Relaxed surfaces of HF2Tc3Li6N6 (P63/mcm)

Miller indices refer to the conventional cell with roughly a = 4.9 Å, c = 15.1 Å. A slab's termination, or an adsorbate's site, needn't be the most stable one. Unless it was free, the lattice is the bulk crystal's, which may come from another functional.

A (0001) slab (8 F, 4 H, 24 Li, 24 N and 12 Tc atoms), relaxed in r2SCAN:
72
Lattice="4.8431 0 0 0 8.3886 0 0 0 29.7418" pbc="T T F"
H 2.389 4.24 7.337
F 4.821 2.494 7.366
F 2.509 7.205 7.418
Li 3.933 3.884 8.081
Li 1.468 3.008 8.197
Li 1.871 5.669 8.183
Li 3.907 6.976 8.498
Li 1.698 8.317 8.513
Li 4.104 1.465 8.553
N 3.253 0.025 9.811
N 0.831 1.376 9.81
N 3.213 2.787 9.795
N 0.787 4.201 9.782
N 3.231 5.592 9.79
N 0.79 6.993 9.782
Tc 0 2.798 11.04
Tc 2.416 4.196 11.023
Tc 4.839 5.589 11.036
Tc 2.421 6.99 11.039
Tc 0.006 -0.001 11.068
Tc 2.425 1.402 11.065
N 0.808 1.403 12.308
N 3.227 2.81 12.293
N 0.807 4.196 12.283
N 3.223 5.588 12.284
N 0.81 6.982 12.295
N 3.23 8.384 12.308
Li 4.033 1.409 13.724
Li 1.607 2.79 13.719
Li 4.042 4.195 13.714
Li 1.608 5.601 13.716
Li 4.03 6.98 13.72
Li 1.629 8.387 13.726
F 2.424 1.397 14.873
F 4.841 2.797 14.869
H 2.418 4.197 14.869
F 4.841 5.594 14.867
F 2.423 6.989 14.875
H 0.004 8.386 14.873
Li 3.223 -0.001 16.028
Li 0.814 1.405 16.023
Li 3.231 2.786 16.018
Li 0.792 4.196 16.016
Li 3.235 5.603 16.021
Li 0.814 6.982 16.026
N 4.038 1.385 17.449
N 1.613 2.791 17.434
N 4.034 4.199 17.434
N 1.612 5.601 17.447
N 4.042 6.994 17.458
N 1.614 8.387 17.459
Tc 2.422 1.396 18.702
Tc 4.84 2.792 18.677
Tc 2.416 4.195 18.674
Tc 0.001 5.593 18.703
Tc 2.425 6.994 18.706
Tc 0.006 8.387 18.719
N 4.052 1.407 19.947
N 1.59 2.818 19.932
N 4.011 4.169 19.931
N 1.632 5.59 19.96
N 4.033 6.99 19.952
N 1.635 8.382 19.96
Li 3.161 2.73 21.189
Li 0.723 4.266 21.229
Li 3.358 5.607 21.244
Li 0.953 1.187 21.545
Li 0.55 6.914 21.559
Li 3.332 0.31 21.66
F 4.756 5.378 22.324
F 2.443 1.701 22.376
H 0.033 8.343 22.405

A (0001) slab (4 F, 2 H, 12 Li, 12 N and 6 Tc atoms), relaxed in r2SCAN with the first 12 atoms held:
36
Lattice="4.8431 0 0 -2.4216 4.1943 0 0 0 28.3175" pbc="T T F"
H 0 0 12.296
F 2.422 1.398 12.296
F 0 2.796 12.296
Li 1.625 0 13.447
Li -0.813 1.407 13.447
Li 1.609 2.787 13.447
N 3.23 0 14.871
N 0.807 1.397 14.871
N -1.615 2.797 14.871
Tc 0 0 16.121
Tc 2.422 1.398 16.121
Tc 0 2.796 16.121
N 1.614 0 7.281
N -0.807 1.398 7.281
N 1.615 2.797 7.281
Tc 0 0 8.446
Tc 2.422 1.398 8.444
Tc 0 2.796 8.444
N 1.613 0 9.715
N -0.806 1.397 9.715
N 1.615 2.797 9.715
Li 3.213 0 11.093
Li 0.815 1.412 11.093
Li -1.606 2.782 11.093
N 3.231 0 17.373
N 0.806 1.396 17.373
N -1.616 2.798 17.373
Li 1.626 0 18.592
Li -0.813 1.408 18.592
Li 1.608 2.786 18.592
H 0 0 20.045
F 2.422 1.398 20.025
F 0 2.796 20.025
Li 3.234 0 20.937
Li 0.804 1.393 20.937
Li -1.617 2.801 20.937

A (10-14) slab (16 F, 8 H, 48 Li, 48 N and 24 Tc atoms), relaxed in r2SCAN:
144
Lattice="4.8431 0 0 0 22.7072 0 0 0 24.9747" pbc="T T F"
N 1.527 5.413 7.053
N 3.316 16.767 7.053
N 1.537 2.004 7.32
Li 0.835 7.717 7.343
F 0.089 9.47 7.271
Li 4.166 11.33 7.281
N 3.306 13.358 7.32
Li 4.008 19.07 7.343
F 4.755 20.823 7.271
Li 0.677 22.683 7.281
Tc 2.19 3.93 7.556
Tc 2.653 15.283 7.556
N 3.943 4.347 8.083
N 0.9 15.7 8.083
H 2.398 8.253 8.169
Li 1.538 10.169 8.225
H 2.445 19.607 8.169
Li 3.306 21.523 8.225
N 4.024 0.811 8.268
Li 3.172 6.435 8.306
N 0.82 12.164 8.268
Li 1.671 17.789 8.306
Tc 4.787 2.663 8.41
Tc 0.056 14.017 8.41
Li 4.008 9.107 8.939
Li 0.835 20.461 8.939
F 4.802 7.215 9.008
F 0.041 18.569 9.008
Tc 2.421 1.601 9.219
N 3.223 11.068 9.174
Tc 2.422 12.954 9.219
N 1.62 22.422 9.174
N 1.529 3.547 9.338
Li 0.687 5.445 9.269
N 3.314 14.901 9.338
Li 4.156 16.798 9.269
Li 1.603 8.029 10.017
Li 3.241 19.383 10.017
Tc 4.84 0.513 10.149
F 2.387 6.219 10.078
N 0.803 9.992 10.148
Tc 0.003 11.867 10.149
F 2.456 17.572 10.078
N 4.041 21.346 10.148
N 4.012 2.395 10.214
N 0.831 13.748 10.214
Li 3.154 4.374 10.311
Li 1.689 15.728 10.311
H 4.778 5.208 11.04
Li 3.993 7.022 10.965
H 0.065 16.561 11.04
Li 0.85 18.376 10.965
N 1.611 1.347 11.074
N 3.227 8.965 11.081
Tc 2.423 10.837 11.07
N 3.233 12.7 11.074
N 1.616 20.318 11.081
Tc 2.421 22.19 11.07
Li 0.785 3.344 11.219
Li 4.058 14.697 11.219
Li 1.606 5.966 11.924
Li 3.237 17.32 11.924
N 4.033 0.308 12.014
F 2.407 4.138 12.035
N 0.804 7.924 12.031
Tc 4.841 9.796 12.019
N 0.811 11.661 12.014
F 2.436 15.491 12.035
N 4.04 19.278 12.031
Tc 0.002 21.15 12.019
Li 3.235 2.286 12.122
Li 1.608 13.64 12.122
F 0.015 3.075 12.94
Li 4.03 4.926 12.852
N 3.225 10.642 12.944
F 4.828 14.428 12.94
Li 0.813 16.28 12.852
N 1.618 21.995 12.944
N 3.232 6.905 12.961
Tc 2.42 8.77 12.956
N 1.611 18.258 12.961
Tc 2.423 20.123 12.956
Li 0.816 1.247 13.051
Li 4.027 12.6 13.051
Li 1.636 3.869 13.756
Li 3.207 15.222 13.756
H 2.487 2.005 13.935
N 0.811 5.866 13.9
Tc 0.001 7.729 13.905
N 0.805 9.602 13.893
H 2.356 13.358 13.935
N 4.032 17.22 13.9
Tc 4.842 19.083 13.905
N 4.038 20.955 13.893
Li 3.272 0.19 14.01
Li 1.571 11.544 14.01
Li 4.111 2.839 14.664
Li 0.732 14.192 14.664
N 3.252 4.818 14.761
Tc 2.425 6.699 14.825
N 3.224 8.574 14.826
N 1.591 16.171 14.761
Tc 2.418 18.053 14.825
N 1.619 19.927 14.826
F 0.034 0.994 14.896
F 4.809 12.348 14.896
Li 4.024 10.537 14.958
Li 0.819 21.891 14.958
N 0.892 3.665 15.637
N 3.951 15.019 15.637
Li 1.735 1.768 15.705
Li 3.108 13.121 15.705
Tc 0 5.612 15.756
N 0.801 7.498 15.801
Tc 0 16.966 15.756
N 4.042 18.851 15.801
Li 1.586 9.459 16.036
F 2.38 11.351 15.967
Li 3.257 20.813 16.036
F 2.463 22.704 15.967
Tc 2.478 4.549 16.565
Tc 2.366 15.903 16.565
Li 4.093 0.777 16.669
N 3.241 6.402 16.707
Li 3.959 8.397 16.75
Li 0.751 12.131 16.669
N 1.602 17.756 16.707
Li 0.884 19.751 16.75
H 4.82 10.313 16.806
H 0.023 21.666 16.806
N 3.322 2.866 16.892
N 1.521 14.219 16.892
Tc 0.231 3.283 17.418
Tc 4.612 14.637 17.418
Li 3.257 10.849 17.631
Li 1.587 22.203 17.631
N 0.884 5.208 17.655
Li 1.744 7.237 17.693
F 2.51 9.097 17.703
N 3.959 16.562 17.655
Li 3.099 18.59 17.693
F 2.333 20.45 17.703
N 0.895 1.799 17.922
N 3.948 13.153 17.922

A (11-24) slab (20 F, 10 H, 60 Li, 60 N and 30 Tc atoms), relaxed in r2SCAN:
180
Lattice="8.3886 0 0 0 18.1099 0 0 0 24.1393" pbc="T T F"
N 1.41 12.245 6.939
N 6.979 12.245 6.939
N 4.194 12.417 7.058
Li 2.714 13.784 7.421
Li 5.674 13.784 7.421
N 0 3.393 7.62
Li 0 17.353 7.601
Li 2.797 17.375 7.566
Li 5.592 17.375 7.566
N 2.814 3.511 7.761
N 5.575 3.511 7.761
F 2.802 15.615 7.846
F 5.586 15.615 7.846
Li 4.194 5.26 7.949
H 0 6.515 7.895
F 2.804 6.583 7.945
F 5.585 6.583 7.945
Tc 1.436 2.286 8.027
Tc 6.952 2.286 8.027
Li 1.45 5.238 7.965
Li 6.938 5.238 7.965
Li 1.441 8.075 7.952
Li 4.194 8.08 7.972
Li 6.948 8.075 7.952
N 0 9.546 8.013
H 0 15.608 7.95
Tc 4.194 2.261 8.074
N 2.808 9.651 8.056
N 5.58 9.651 8.056
Tc 1.309 11.082 8.144
Tc 7.079 11.082 8.144
Tc 4.194 11.157 8.198
N 1.406 0.304 8.464
N 4.194 0.285 8.485
N 6.983 0.304 8.464
Li 0 13.692 8.8
Li 4.194 15.81 9.19
Li 1.447 15.91 9.247
Li 6.941 15.91 9.247
N 2.791 11.62 9.499
N 5.597 11.62 9.499
N 0 11.67 9.526
Tc 2.795 0.745 9.934
Tc 5.593 0.745 9.934
Tc 0 0.766 9.919
N 1.4 2.269 9.988
N 4.194 2.252 10.012
N 6.988 2.269 9.988
F 1.395 5.193 9.976
H 4.194 5.195 9.989
F 6.993 5.193 9.976
Li 0 6.628 9.968
Li 2.791 6.65 9.951
Li 5.597 6.65 9.951
F 1.348 14.247 10.006
F 7.041 14.247 10.006
N 4.194 8.183 10.145
H 4.194 14.282 10.083
Li 0 3.838 10.173
Li 2.791 3.836 10.157
Li 5.598 3.836 10.157
N 1.391 8.18 10.153
N 6.997 8.18 10.153
Tc 0 9.642 10.196
Tc 2.791 9.654 10.169
Tc 5.598 9.654 10.169
N 2.797 16.925 10.563
N 5.591 16.925 10.563
N 0 16.95 10.552
Li 4.194 12.516 10.735
Li 1.442 12.458 10.779
Li 6.946 12.458 10.779
Li 0 14.749 11.296
Li 2.801 14.721 11.256
Li 5.587 14.721 11.256
N 1.394 10.252 11.526
N 4.194 10.258 11.512
N 6.994 10.252 11.526
Tc 1.398 17.519 11.937
Tc 4.194 17.506 11.947
Tc 6.99 17.519 11.937
N 0 0.895 11.956
N 2.798 0.879 11.968
N 5.59 0.879 11.968
Li 1.411 5.305 12.009
Li 4.194 5.295 12.022
Li 6.977 5.305 12.009
Li 1.411 2.444 12.13
Li 6.977 2.444 12.13
Li 4.194 2.453 12.117
H 0 3.874 12.07
F 2.792 3.874 12.07
F 5.597 3.874 12.07
H 0 12.929 12.07
F 2.795 12.929 12.07
F 5.594 12.929 12.07
N 0 6.854 12.183
N 2.798 6.869 12.172
N 5.59 6.869 12.172
Tc 1.398 8.34 12.203
Tc 6.99 8.34 12.203
Tc 4.194 8.352 12.192
N 1.394 15.606 12.614
N 4.194 15.6 12.627
N 6.994 15.606 12.614
Li 0 11.109 12.844
Li 2.801 11.137 12.884
Li 5.587 11.137 12.884
Li 4.194 13.343 13.404
Li 1.442 13.401 13.36
Li 6.946 13.401 13.36
N 0 8.908 13.587
N 2.797 8.933 13.576
N 5.591 8.933 13.576
Tc 0 16.216 13.943
Li 0 3.91 13.966
Li 2.791 3.912 13.983
Li 5.598 3.912 13.983
Tc 2.791 16.204 13.97
Tc 5.598 16.204 13.97
N 1.391 17.678 13.986
N 4.194 17.676 13.994
N 6.997 17.678 13.986
H 4.194 2.553 14.15
N 4.194 5.496 14.127
F 1.348 11.612 14.133
H 4.194 11.576 14.057
F 7.041 11.612 14.133
Li 0 1.121 14.171
Li 2.791 1.098 14.188
Li 5.597 1.098 14.188
F 1.395 2.556 14.163
F 6.993 2.556 14.163
N 1.4 5.479 14.151
N 6.988 5.479 14.151
Tc 0 6.982 14.22
Tc 2.795 7.004 14.205
Tc 5.593 7.004 14.205
N 0 14.189 14.613
N 2.791 14.239 14.64
N 5.597 14.239 14.64
Li 1.447 9.948 14.892
Li 6.941 9.948 14.892
Li 4.194 10.049 14.95
Li 0 12.166 15.339
N 1.406 7.444 15.676
N 6.983 7.444 15.676
N 4.194 7.463 15.654
Tc 4.194 14.701 15.941
Tc 1.309 14.777 15.995
Tc 7.079 14.777 15.995
Tc 1.436 5.463 16.112
Tc 4.194 5.487 16.065
Tc 6.952 5.463 16.112
N 2.808 16.207 16.084
N 5.58 16.207 16.084
N 0 16.312 16.126
H 0 1.234 16.244
F 2.804 1.165 16.194
F 5.585 1.165 16.194
Li 1.45 2.511 16.174
Li 4.194 2.488 16.19
Li 6.938 2.511 16.174
H 0 10.25 16.189
Li 1.441 17.784 16.187
Li 4.194 17.778 16.167
Li 6.948 17.784 16.187
F 2.802 10.243 16.294
F 5.586 10.243 16.294
N 2.814 4.237 16.379
N 5.575 4.237 16.379
N 0 4.355 16.519
Li 0 8.505 16.538
Li 2.797 8.484 16.573
Li 5.592 8.484 16.573
Li 2.714 12.075 16.718
Li 5.674 12.075 16.718
N 4.194 13.441 17.081
N 1.41 13.614 17.2
N 6.979 13.614 17.2
